Relaxed surfaces of Ba2PbTiO6 (Fm-3m)

Miller indices refer to the conventional cell with roughly a = 8.3 Å. A slab's termination, or an adsorbate's site, needn't be the most stable one. Unless it was free, the lattice is the bulk crystal's, which may come from another functional.

A (210) slab (12 Ba, 36 O, 6 Pb and 6 Ti atoms), relaxed in r2SCAN:
60
Lattice="8.2683 0 0 -4.1342 9.2443 0 0 0 26.9796" pbc="T T F"
O 0.069 5.526 8.042
O 2.799 7.598 8.007
Ba 6.3 0.993 8.118
O -2.294 7.214 8.768
Pb -0.105 7.327 8.816
O -0.174 2.663 8.887
O 4.335 2.799 9.048
Ti 4.175 7.471 9.115
Ba 1.998 4.299 9.369
O 0.262 9.171 9.523
Ba -1.973 4.558 9.745
O 4.04 9.008 10.035
O 3.824 6.157 10.365
O 2.243 1.828 10.725
Ti 4.156 1.998 10.65
O 6.091 1.707 10.816
Pb 0.059 1.828 10.761
O 0.049 6.578 10.871
O 0.031 3.876 11.577
O 4.172 3.548 11.692
Ba -1.979 8.404 11.755
Ba 1.985 8.359 11.762
O -1.994 5.595 12.392
O 4.095 0.818 12.515
Ti 0.024 5.531 12.482
Pb 4.114 5.558 12.492
O 1.944 5.554 12.629
O 0.116 1.024 12.716
O 4.173 7.549 13.333
Ba 2.101 2.792 13.493
Ba 6.168 2.754 13.486
O -0.039 7.242 13.646
O -0.116 4.522 14.264
O 2.19 9.236 14.35
Ti 8.244 0.016 14.498
O 4.174 4.729 14.464
Pb 0.02 9.233 14.488
O -2.141 9.196 14.588
Ba -2.155 6.387 15.225
Ba 2.149 6.432 15.217
O 4.096 1.999 15.288
O -0.031 1.671 15.402
O 4.086 8.213 16.109
Pb -0.059 3.719 16.219
O 2.177 3.84 16.163
Ti 4.113 3.549 16.329
O 6.025 3.719 16.254
O 0.31 8.634 16.614
O 0.095 5.782 16.945
Ba 1.973 0.989 17.235
O 3.872 5.62 17.456
Ba 6.271 1.248 17.611
O 3.933 2.747 17.931
Ti -0.04 7.32 17.865
O 0.174 2.884 18.092
Pb 4.239 7.464 18.164
O -1.84 7.577 18.212
O 8.199 0.021 18.938
Ba 1.968 4.554 18.862
O 1.335 7.193 18.973

A (211) slab (14 Ba, 42 O, 7 Pb and 7 Ti atoms), relaxed in r2SCAN:
70
Lattice="5.8466 0 0 0 14.3212 0 0 0 27.5355" pbc="T T F"
O 2.178 1.222 7.616
O 3.669 1.222 7.616
Pb 2.923 9.629 8.581
Ba 2.923 13.213 8.716
Ba 2.923 5.933 8.841
O 0 6.272 8.802
O 0 13.128 8.863
Ti 2.923 2.399 8.953
O 1.537 3.537 9.347
O 4.309 3.537 9.347
O 1.433 10.796 9.64
O 4.414 10.796 9.64
O 2.923 8.167 10.223
Ti 0 11.974 10.177
Pb 0 4.81 10.283
Ba 0 1.108 10.394
O 2.923 1.28 10.37
Ba 0 8.391 10.45
O 1.417 13.144 11.172
O 4.429 13.144 11.172
O 1.577 5.935 11.288
O 4.269 5.935 11.288
O 0 3.446 12.05
Ti 2.923 7.173 12.049
Ba 2.923 10.756 12.039
Ba 2.923 3.634 12.15
Pb 2.923 14.265 12.142
O 0 10.848 12.155
O 1.544 8.321 12.724
O 4.303 8.321 12.724
O 1.396 1.222 13.008
O 4.45 1.222 13.008
O 2.923 6.106 13.684
Ti 0 2.387 13.768
Ba 0 6.01 13.756
Pb 0 9.547 13.768
Ba 0 13.085 13.779
O 2.923 12.989 13.851
O 1.396 3.552 14.528
O 4.45 3.552 14.528
O 1.544 10.774 14.811
O 4.303 10.774 14.811
Ba 2.923 1.14 15.386
Pb 2.923 4.83 15.394
O 0 8.247 15.381
O 0 1.328 15.486
Ba 2.923 8.339 15.497
Ti 2.923 11.922 15.486
O 1.577 13.16 16.247
O 4.269 13.16 16.247
O 1.417 5.951 16.364
O 4.429 5.951 16.364
Ba 0 3.665 17.141
Ba 0 10.704 17.085
O 2.923 3.493 17.165
O 2.923 10.928 17.313
Pb 0 14.285 17.252
Ti 0 7.121 17.359
O 1.433 8.299 17.895
O 4.414 8.299 17.895
O 1.537 1.237 18.189
O 4.309 1.237 18.189
Ti 2.923 2.375 18.583
O 0 5.967 18.672
O 0 12.823 18.734
Ba 2.923 13.161 18.695
Ba 2.923 5.882 18.82
Pb 2.923 9.466 18.954
O 2.178 3.552 19.919
O 3.669 3.552 19.919

A (331) slab (24 Ba, 72 O, 12 Pb and 12 Ti atoms), relaxed in r2SCAN:
120
Lattice="11.6932 0 0 2.9233 12.7424 0 0 0 27.1813" pbc="T T F"
O 8.705 9.804 7.728
Pb 2.952 12.593 7.788
O 2.605 10.319 7.903
O 4.647 4.344 8.421
O 7.11 4.318 8.378
Ba 6.305 10.968 8.412
Ba 11.463 11.02 8.369
O 1.24 4.307 8.467
O 10.532 4.319 8.475
O 2.906 7.103 8.724
Ti 2.988 8.871 9.014
Ba 5.843 6.474 9.135
O 8.771 6.882 9.053
Ti 8.867 8.7 9.086
Ba 11.756 6.476 9.195
O 1.533 0.094 9.372
O 10.225 0.177 9.359
O 4.308 0.231 9.489
O 7.451 0.216 9.48
Pb 2.954 4.579 9.539
Pb 8.788 4.599 9.514
O 4.646 9.17 9.728
Ba 5.884 2.442 9.783
O 10.476 9.109 9.87
Ba 11.706 2.633 10.161
O 7.559 9.252 10.232
O 13.481 9.084 10.341
O 2.911 2.523 10.375
O 8.804 2.528 10.382
Ti 2.957 0.694 10.61
Ti 8.781 0.71 10.612
O 1.41 5.146 11.211
O 7.254 5.132 11.161
O 4.383 5.192 11.195
O 11.722 11.367 11.2
O 10.262 5.103 11.254
O 5.895 11.402 11.26
Ba 2.947 11.499 11.309
Ba 8.81 11.574 11.251
Pb 5.83 9.401 11.654
Pb 11.765 9.385 11.692
O 5.871 7.378 11.997
O 1.516 0.906 12.141
O 4.323 0.89 12.137
O 7.419 0.888 12.148
O 10.22 0.883 12.13
Ba 8.771 7.22 12.133
O 11.63 7.363 12.064
Ba 2.927 7.285 12.227
Ti 5.859 5.271 12.433
Ti 11.713 5.295 12.512
O 5.844 3.486 12.905
Ba 2.934 3.3 13.029
Ba 8.772 3.295 13.011
O 11.713 3.477 12.993
O 4.257 9.65 13.121
O 10.124 9.712 13.229
O 7.362 9.703 13.322
O 13.199 9.663 13.276
Pb 5.853 1.354 13.517
Pb 11.706 1.308 13.588
O 7.258 5.749 13.843
O 1.379 5.755 13.918
O 4.522 5.727 13.97
O 10.352 5.749 13.99
Ba 5.833 12.126 14.056
Ba 11.728 12.128 14.061
O 2.933 11.907 14.174
O 8.763 11.902 14.229
Ti 8.779 10.029 14.452
Ti 2.918 10.103 14.615
Ba 5.808 8.047 14.853
Ba 11.735 8.054 14.894
O 1.544 1.723 15.019
O 10.148 1.743 14.992
O 4.37 1.773 14.993
O 7.32 1.772 14.987
O 2.961 8.042 15.109
O 8.8 8.133 15.128
Pb 2.932 5.999 15.42
Pb 8.747 6.005 15.362
Ba 5.845 3.936 15.788
Ba 11.674 3.881 15.815
O 2.861 4.002 15.923
O 8.739 4.008 15.948
O 4.38 10.22 15.885
O 13.233 10.229 15.935
O 10.184 10.323 16.141
O 7.346 10.268 16.187
Ti 2.892 1.98 16.509
Ti 8.796 1.972 16.494
O 8.699 0.126 16.749
O 3.037 0.132 16.785
Ba 5.868 0.145 16.795
O 7.129 6.357 16.839
O 13.02 6.284 16.994
O 10.066 6.307 17.165
O 4.228 6.264 17.293
Ba 11.669 0.223 17.392
Pb 5.83 10.789 17.451
Pb 11.718 10.751 17.453
O 1.563 2.401 17.662
O 10.114 2.42 17.65
O 4.342 2.587 17.744
O 7.326 2.474 17.752
Ba 8.695 8.711 17.818
Ba 2.956 8.961 17.94
Ti 5.837 6.537 18.097
Ti 11.614 6.73 18.062
O 11.56 8.55 18.204
O 5.94 8.3 18.436
Ba 9.027 4.403 18.698
Ba 2.503 4.451 18.667
O 4.36 11.048 18.738
O 13.187 11.076 18.741
O 9.363 11.1 18.93
O 8.033 11.27 18.935
O 6.162 5.087 19.207
Pb 5.841 2.807 19.322
O 11.692 5.564 19.375

A (331) slab (24 Ba, 72 O, 12 Pb and 12 Ti atoms), relaxed in r2SCAN:
120
Lattice="11.6932 0 0 2.9233 12.7424 0 0 0 27.1813" pbc="T T F"
O 8.711 9.806 7.73
Pb 2.953 12.591 7.787
O 2.604 10.318 7.904
O 4.638 4.344 8.418
O 7.124 4.316 8.374
Ba 6.308 10.968 8.413
Ba 11.463 11.02 8.369
O 1.248 4.305 8.466
O 10.53 4.318 8.474
O 2.903 7.102 8.725
Ti 2.989 8.87 9.014
Ba 5.845 6.472 9.132
O 8.774 6.881 9.051
Ti 8.87 8.699 9.086
Ba 11.759 6.477 9.195
O 1.534 0.096 9.371
O 10.227 0.178 9.36
O 4.31 0.232 9.487
O 7.452 0.219 9.477
Pb 2.954 4.58 9.546
Pb 8.791 4.601 9.522
O 4.65 9.166 9.724
Ba 5.887 2.442 9.777
O 10.48 9.105 9.869
Ba 11.708 2.628 10.161
O 7.562 9.249 10.231
O 13.485 9.084 10.344
O 2.913 2.523 10.377
O 8.808 2.528 10.384
Ti 2.958 0.692 10.609
Ti 8.783 0.709 10.611
O 1.409 5.146 11.209
O 7.252 5.133 11.159
O 4.384 5.194 11.195
O 11.722 11.368 11.196
O 10.263 5.104 11.253
O 5.896 11.401 11.255
Ba 2.948 11.498 11.311
Ba 8.812 11.573 11.251
Pb 5.832 9.4 11.651
Pb 11.767 9.386 11.693
O 5.87 7.378 11.998
O 1.517 0.905 12.14
O 4.324 0.888 12.137
O 7.42 0.887 12.146
O 10.221 0.882 12.131
Ba 8.773 7.223 12.135
O 11.633 7.363 12.066
Ba 2.929 7.288 12.23
Ti 5.859 5.272 12.435
Ti 11.714 5.294 12.514
O 5.845 3.485 12.903
Ba 2.936 3.299 13.031
Ba 8.774 3.292 13.013
O 11.711 3.476 12.992
O 4.26 9.654 13.119
O 10.124 9.711 13.225
O 7.364 9.703 13.316
O 13.2 9.67 13.276
Pb 5.854 1.355 13.515
Pb 11.707 1.307 13.589
O 7.26 5.745 13.842
O 1.379 5.752 13.919
O 4.523 5.725 13.97
O 10.353 5.746 13.988
Ba 5.835 12.125 14.056
Ba 11.731 12.124 14.061
O 2.937 11.909 14.182
O 8.766 11.902 14.226
Ti 8.777 10.03 14.451
Ti 2.928 10.102 14.62
Ba 5.812 8.049 14.853
Ba 11.737 8.056 14.89
O 1.545 1.729 15.017
O 10.148 1.742 14.994
O 4.371 1.774 14.992
O 7.32 1.77 14.986
O 2.965 8.041 15.096
O 8.801 8.128 15.12
Pb 2.934 6.001 15.42
Pb 8.749 6.003 15.361
Ba 5.848 3.933 15.791
Ba 11.677 3.88 15.817
O 2.861 4.007 15.927
O 8.739 4.007 15.95
O 4.386 10.215 15.887
O 13.24 10.222 15.94
O 10.194 10.318 16.135
O 7.352 10.267 16.173
Ti 2.895 1.98 16.509
Ti 8.798 1.968 16.495
O 3.034 0.133 16.78
Ba 5.869 0.135 16.789
O 8.696 0.122 16.751
O 7.133 6.358 16.838
O 13.022 6.299 16.995
O 10.068 6.309 17.161
O 4.231 6.273 17.291
Ba 11.676 0.22 17.393
Pb 11.725 10.745 17.449
Pb 5.849 10.796 17.461
O 1.564 2.402 17.662
O 10.114 2.417 17.651
O 4.342 2.585 17.741
O 7.326 2.47 17.751
Ba 8.694 8.709 17.803
Ba 2.971 8.964 17.944
Ti 5.841 6.535 18.098
Ti 11.613 6.734 18.063
O 11.539 8.554 18.217
O 5.95 8.293 18.448
Ba 9.028 4.403 18.697
Ba 2.505 4.454 18.665
O 4.361 11.048 18.732
O 13.186 11.074 18.743
O 9.248 11.103 18.947
O 7.928 11.339 18.982
O 6.159 5.077 19.203
Pb 5.84 2.798 19.322
O 11.691 5.561 19.369

A (311) slab (10 Ba, 30 O, 5 Pb and 5 Ti atoms), relaxed in r2SCAN with the first 16 atoms held:
50
Lattice="5.8466 0 0 -2.9233 9.6955 0 0 0 28.2359" pbc="T T F"
Ti 0 7.051 12.263
Ba 0 3.526 12.886
O -1.393 8.312 12.857
O 1.393 8.312 12.857
O 2.923 3.484 12.973
Pb 0 0 13.509
O 0 6.211 14.045
Ba 2.923 6.17 14.132
O 1.53 1.384 14.162
O 4.317 1.384 14.162
Ti 2.923 2.644 14.756
O 1.53 3.905 15.35
O 4.317 3.905 15.35
Ba 0 8.814 15.379
O 2.923 8.773 15.466
Pb 0 5.288 16.002
Ba 2.923 2.71 8.137
O 0 2.77 8.088
Pb 0 8.825 8.417
O 1.447 0.54 9.123
O 4.399 0.54 9.123
O 2.923 5.242 9.053
Ba 0 5.154 9.323
Ti 0 1.758 9.58
O 1.399 3.006 10.401
O 4.448 3.006 10.401
O 0 7.834 10.379
Ba 2.923 7.993 10.513
Pb 2.923 4.42 11.022
O 0 0.827 11.558
Ba 2.923 0.897 11.639
O -1.381 5.805 11.671
O 1.381 5.805 11.671
Ba 0 1.62 16.551
O 2.923 1.804 16.555
O -1.505 6.615 16.716
O 1.505 6.615 16.716
Ti 2.923 7.859 17.485
Ba 2.923 4.445 17.883
O -1.452 9.144 17.919
O 1.452 9.144 17.919
O 0 4.319 17.985
Pb 2.923 0.887 18.48
O 2.923 6.948 18.977
O 1.459 2.259 19.173
O 4.387 2.259 19.173
Ba 0 6.909 19.197
Ti 0 3.334 19.518
O -0.741 4.704 20.647
O 0.741 4.704 20.647
